Relaxed surfaces of SnPo (Fm-3m)

Miller indices refer to the conventional cell with roughly a = 6.5 Å. A slab's termination, or an adsorbate's site, needn't be the most stable one. Unless it was free, the lattice is the bulk crystal's, which may come from another functional.

A (311) slab (16 Po and 16 Sn atoms), relaxed in r2SCAN+rVV10:
32
Lattice="4.5687 0 0 0 15.1527 0 0 0 29.8848" pbc="T T F"
Sn 0 15.099 7.435
Po 2.284 1.89 7.995
Po 0 9.293 8.101
Sn 2.284 11.132 8.88
Sn 0 4.157 9.361
Po 2.284 6.148 9.949
Po 0 13.605 10.072
Sn 2.284 0.437 10.846
Sn 0 8.35 11.017
Po 2.284 10.377 11.931
Po 0 2.656 11.99
Sn 2.284 4.706 12.786
Sn 0 12.58 13.174
Po 0 6.797 13.965
Po 2.284 14.56 13.998
Sn 2.284 8.732 14.714
Sn 0 1.6 15.171
Po 2.284 3.534 15.919
Po 0 10.924 15.887
Sn 2.284 12.904 16.711
Sn 0 5.625 17.099
Po 2.284 7.676 17.894
Po 0 15.107 17.953
Sn 2.284 1.981 18.868
Sn 0 9.894 19.038
Po 2.284 11.879 19.813
Po 0 4.183 19.936
Sn 2.284 6.174 20.524
Sn 0 14.352 21.005
Po 2.284 1.038 21.784
Po 0 8.441 21.889
Sn 2.284 10.385 22.45

A (311) slab (8 Po and 8 Sn atoms), relaxed in r2SCAN+rVV10 with the first 6 atoms held:
16
Lattice="4.5687 0 0 -2.2844 7.5763 0 0 0 28.9108" pbc="T T F"
Po 0 2.755 12.02
Sn 2.284 4.821 12.994
Po 0 6.888 13.968
Sn 0 1.378 14.942
Po 2.284 3.444 15.916
Sn 0 5.51 16.891
Sn -0.007 0.037 7.275
Po 2.277 1.945 7.911
Sn -0.006 4.033 9.249
Po 2.279 6.133 9.936
Sn 2.282 0.679 11.148
Po 2.278 7.532 17.732
Sn 2.289 2.27 18.992
Po -0.002 4.192 19.697
Sn 2.296 6.686 20.727
Po 2.289 0.893 21.673

A (331) slab (22 Po and 22 Sn atoms), relaxed in r2SCAN+rVV10:
44
Lattice="4.5687 0 0 0 19.9145 0 0 0 30.6051" pbc="T T F"
Sn 0 19.768 7.448
Po 0 16.817 7.827
Po 2.284 6.962 7.851
Sn 2.284 4.108 8.662
Sn 0 13.574 8.853
Po 0 10.534 9.258
Po 2.284 0.594 9.358
Sn 0 7.371 9.853
Sn 2.284 17.358 9.912
Po 0 4.194 10.76
Po 2.284 14.164 10.816
Sn 2.284 10.924 11.336
Sn 0 0.88 11.82
Po 2.284 7.843 12.328
Po 0 17.75 12.365
Sn 2.284 4.816 13.097
Sn 0 14.645 13.177
Po 2.284 1.649 13.818
Po 0 11.583 13.799
Sn 0 8.459 14.359
Sn 2.284 18.419 14.581
Po 0 5.241 15.303
Po 2.284 15.198 15.303
Sn 2.284 11.977 16.024
Sn 0 2.022 16.247
Po 2.284 8.833 16.787
Po 0 18.813 16.806
Sn 0 15.75 17.428
Sn 2.284 5.665 17.508
Po 0 12.646 18.24
Po 2.284 2.639 18.277
Sn 0 9.601 18.785
Sn 2.284 19.471 19.269
Po 0 6.287 19.845
Po 2.284 16.232 19.789
Sn 2.284 13.038 20.694
Sn 0 3.111 20.752
Po 2.284 9.887 21.247
Po 0 19.862 21.347
Sn 0 16.822 21.752
Sn 2.284 6.374 21.943
Po 2.284 3.519 22.754
Po 0 13.579 22.778
Sn 0 10.628 23.157
